Relaxed structures: P21/c BaO2H2(10-1) on P-3m1 CaMg2Sb2(0001)

1 cell of BaO2H2(10-1) on 4 of CaMg2Sb2(0001), with [010] along [1-100]; the film is strained by +3.4% and +0.2% in the plane and −1.2% along its normal. The learned potential PET-MAD placed the film on the substrate, for up to three pairs of terminations. DFT then relaxed up to 6 Å on each side of the interface, with the rest of the substrate held and the rest of the film rigid, and the same atoms of each slab alone.

The interface (24 Ba, 12 Ca, 48 H, 24 Mg, 48 O and 24 Sb atoms), relaxed in r2SCAN+rVV10:
180
Lattice="0 8.0572 0 -9.3036 0 0 0 0 56" pbc="T T F"
Mg -6.981 1.347 7.037
Mg -2.329 1.347 7.037
Mg -4.655 5.376 7.037
Mg -0.003 5.376 7.037
Sb -4.653 2.689 7.632
Sb -0.001 2.689 7.632
Sb -6.979 6.717 7.632
Sb -2.327 6.717 7.632
Ca -9.3 0.002 9.588
Ca -4.648 0.002 9.588
Ca -6.974 4.031 9.588
Ca -2.322 4.031 9.588
Sb -6.978 1.343 11.415
Sb -2.326 1.343 11.415
Sb -4.652 5.371 11.415
Sb 0 5.371 11.415
Mg -4.652 2.686 12.342
Mg 0 2.686 12.342
Mg -6.978 6.714 12.342
Mg -2.326 6.714 12.342
Mg -6.978 1.343 14.32
Mg -2.326 1.343 14.32
Mg -4.652 5.371 14.32
Mg 0 5.371 14.32
Sb -4.652 2.686 15.248
Sb 0 2.686 15.248
Sb -6.978 6.714 15.248
Sb -2.326 6.714 15.248
Ca -4.652 0 17.1
Ca 0 0 17.1
Ca -6.978 4.029 17.1
Ca -2.326 4.029 17.1
Sb -6.978 1.343 18.953
Sb -2.326 1.343 18.953
Sb -4.652 5.371 18.953
Sb 0 5.371 18.953
Mg -4.652 2.686 19.88
Mg 0 2.686 19.88
Mg -6.978 6.714 19.88
Mg -2.326 6.714 19.88
Mg -6.978 1.343 21.858
Mg -2.326 1.343 21.858
Mg -4.652 5.371 21.858
Mg 0 5.371 21.858
Sb -9.301 2.691 22.761
Sb -4.652 2.692 22.792
Sb -6.966 6.706 22.8
Sb -2.331 6.72 22.784
Ca -9.29 0.023 24.584
Ca -4.665 0.001 24.642
Ca -6.981 3.988 24.621
Ca -2.289 4.075 24.625
Sb -2.368 1.428 26.333
Sb -7.125 1.363 26.521
Sb -9.185 5.322 26.482
Sb -4.418 5.381 26.799
Mg -4.702 2.619 27.227
Mg -6.875 6.699 27.215
Mg -2.093 6.889 27.168
Mg -0.144 2.704 27.472
H -0.393 6.895 28.485
H -5.832 1.614 28.822
O -1.148 7.266 28.996
O -5.085 2.133 29.182
O -6.628 6.789 29.183
H -5.732 7.146 29.229
O -0.541 2.604 29.438
H -3.885 6.469 29.665
Ba -2.785 1.078 29.985
H -9.182 2.863 30.106
H -7.878 5.843 30.087
Ba -8.253 0.477 30.343
Ba -5.698 4.419 30.306
Ba -1.514 5.037 30.342
O -3.841 6.558 30.637
O -8.29 5.529 30.906
H -5.651 7.611 31.354
H -8.18 3.793 31.46
O -3.14 3.181 31.579
O -8.133 2.842 31.677
O -1.101 0.32 32.043
O -6.15 7.955 32.109
H -3.722 3.681 32.174
H -1.175 7.433 32.267
O -5.513 4.569 32.898
O -1.265 5.508 32.985
H -3.616 1.848 33.056
H -9.23 0.422 33.347
Ba -7.769 6.073 33.415
Ba -3.838 6.794 33.385
Ba -1.08 2.759 33.521
Ba -6.439 2.014 33.684
H -5.002 4.471 33.733
H -1.333 5.876 33.884
O -3.692 1.516 33.967
O -8.66 0.552 34.138
H -3.803 3.42 34.696
H -1.139 7.726 34.761
O -8.055 3.97 34.953
O -3.846 4.312 35.08
O -5.939 6.864 35.219
O -1.726 7.209 35.342
H -8.644 3.462 35.541
H -5.989 7.757 35.6
O -1.111 2.629 36.161
O -6.112 1.631 36.321
H -8.579 5.327 36.365
Ba -3.319 1.149 36.601
H -4.744 6.737 36.576
Ba -8.709 0.354 36.778
Ba -5.979 4.426 36.814
H -0.62 2.728 37.014
Ba -2.062 5.157 36.99
H -6.206 1.339 37.245
O -8.586 5.642 37.288
O -4.268 6.693 37.435
H -8.608 3.705 38.03
H -6.078 7.581 38.005
O -3.708 3.216 38.223
O -8.861 2.834 38.384
O -1.512 0.291 38.51
O -6.663 7.967 38.673
H -4.299 3.607 38.885
H -1.769 7.478 38.861
O -6.103 4.494 39.457
H -4.157 1.78 39.645
O -1.788 5.54 39.608
H -0.444 0.4 39.883
Ba -8.312 6.03 39.901
Ba -1.663 2.777 40.121
Ba -4.398 6.758 40.075
Ba -7.049 1.981 40.292
H -5.623 4.444 40.313
H -1.801 5.868 40.527
O -4.263 1.495 40.57
O -9.256 0.496 40.736
H -4.387 3.42 41.29
H -1.723 7.726 41.355
O -8.639 3.97 41.547
O -4.43 4.312 41.674
O -6.523 6.864 41.813
O -2.31 7.209 41.936
H -9.228 3.462 42.135
H -6.573 7.757 42.194
O -1.695 2.629 42.755
O -6.698 1.615 42.944
H -9.067 5.324 43.031
H -5.368 6.717 43.118
Ba -3.913 1.148 43.192
Ba -0.005 0.348 43.393
Ba -6.539 4.376 43.487
Ba -2.606 5.12 43.507
H -1.211 2.695 43.608
H -6.752 1.297 43.859
O -9.15 5.663 43.935
O -4.841 6.641 43.947
H -9.263 3.703 44.669
H -6.799 7.469 44.672
O -4.251 3.192 44.83
O -0.091 2.797 44.99
O -2.191 0.283 45.119
O -7.288 7.956 45.351
H -2.239 7.433 45.469
H -4.475 3.694 45.628
O -2.302 5.638 46.084
O -6.74 4.681 46.19
H -4.863 1.834 46.351
H -0.89 0.349 46.506
Ba -4.83 6.884 46.475
Ba -9.015 6.001 46.58
H -5.942 4.449 46.707
Ba -2.241 2.528 46.782
H -2.768 5.248 46.848
Ba -7.637 2.084 46.916
O -4.925 1.319 47.171
O -0.339 0.48 47.3
O -4.246 4.478 47.56
O -0.148 3.795 48.035
H -4.534 3.977 48.33
H -0.306 3.814 48.985

The strained slab of P21/c BaO2H2(10-1) alone (24 Ba, 48 H and 48 O atoms), relaxed in r2SCAN+rVV10:
120
Lattice="0 8.0572 0 -9.3036 0 0 0 0 34.56" pbc="T T F"
H -0.778 7.385 6.765
H -6.157 6.694 7.014
H -5.52 1.569 7.26
O -0.914 7.45 7.715
O -6.274 6.626 7.967
O -5.39 1.961 8.13
O -0.751 2.722 8.463
Ba -2.744 1.1 8.814
H -7.697 5.893 8.82
H -4.515 6.769 8.849
Ba -8.055 0.559 8.976
H -0.077 2.849 9.151
Ba -5.634 4.293 9.218
Ba -1.43 5.248 9.159
O -3.777 6.58 9.462
O -8.145 5.581 9.631
H -8.138 3.797 10.226
H -5.665 7.704 10.157
O -3.183 3.234 10.382
O -8.052 2.873 10.528
O -0.985 0.324 10.721
O -6.175 7.963 10.937
H -3.692 3.727 11.044
H -1.114 7.482 11.069
O -5.526 4.576 11.764
O -1.242 5.536 11.78
H -3.621 1.878 11.855
H -9.161 0.447 12.103
Ba -7.761 6.081 12.188
Ba -3.853 6.795 12.217
Ba -1.051 2.768 12.289
Ba -6.44 2.016 12.519
H -5.004 4.479 12.593
H -1.313 5.899 12.681
O -3.658 1.515 12.757
O -8.681 0.564 12.953
H -3.799 3.425 13.505
H -1.135 7.731 13.57
O -8.051 3.975 13.762
O -3.842 4.317 13.889
O -5.935 6.869 14.028
O -1.722 7.214 14.151
H -8.64 3.467 14.35
H -5.985 7.762 14.409
O -1.108 2.634 14.97
O -6.108 1.636 15.13
H -8.575 5.332 15.174
Ba -3.315 1.154 15.41
H -4.74 6.742 15.385
Ba -8.705 0.359 15.587
Ba -5.975 4.431 15.623
H -0.616 2.733 15.823
Ba -2.058 5.162 15.799
H -6.202 1.344 16.054
O -8.582 5.647 16.097
O -4.264 6.698 16.244
H -8.604 3.71 16.839
H -6.074 7.586 16.814
O -3.704 3.221 17.032
O -8.857 2.84 17.193
O -1.508 0.297 17.319
O -6.66 7.972 17.483
H -4.295 3.612 17.694
H -1.765 7.483 17.67
O -6.099 4.499 18.266
O -1.784 5.545 18.417
H -4.153 1.785 18.454
H -0.44 0.405 18.692
Ba -8.308 6.035 18.71
Ba -1.659 2.782 18.93
Ba -4.394 6.763 18.885
Ba -7.045 1.986 19.101
H -5.619 4.45 19.122
H -1.797 5.873 19.336
O -4.259 1.5 19.379
O -9.252 0.501 19.545
H -4.383 3.425 20.099
H -1.719 7.731 20.164
O -8.635 3.975 20.356
O -4.426 4.317 20.483
O -6.519 6.869 20.622
O -2.306 7.214 20.745
H -9.224 3.467 20.944
H -6.569 7.762 21.003
O -1.692 2.634 21.564
O -6.694 1.62 21.753
H -9.063 5.33 21.84
H -5.364 6.722 21.927
Ba -3.91 1.153 22.001
Ba -0.001 0.353 22.202
Ba -6.535 4.382 22.296
Ba -2.602 5.125 22.316
H -1.207 2.7 22.417
H -6.748 1.302 22.668
O -9.146 5.668 22.744
O -4.837 6.646 22.756
H -9.259 3.708 23.478
H -6.795 7.474 23.481
O -4.247 3.197 23.639
O -0.087 2.802 23.799
O -2.187 0.288 23.928
O -7.284 7.961 24.16
H -2.235 7.438 24.278
H -4.471 3.699 24.437
O -2.298 5.644 24.893
O -6.736 4.686 24.999
H -4.859 1.839 25.16
H -0.886 0.354 25.315
Ba -4.826 6.889 25.284
Ba -9.011 6.006 25.389
H -5.939 4.455 25.516
Ba -2.237 2.533 25.591
Ba -7.633 2.089 25.724
H -2.764 5.253 25.657
O -4.921 1.324 25.98
O -0.335 0.486 26.109
O -4.242 4.483 26.369
O -0.144 3.8 26.844
H -4.53 3.982 27.139
H -0.303 3.819 27.794
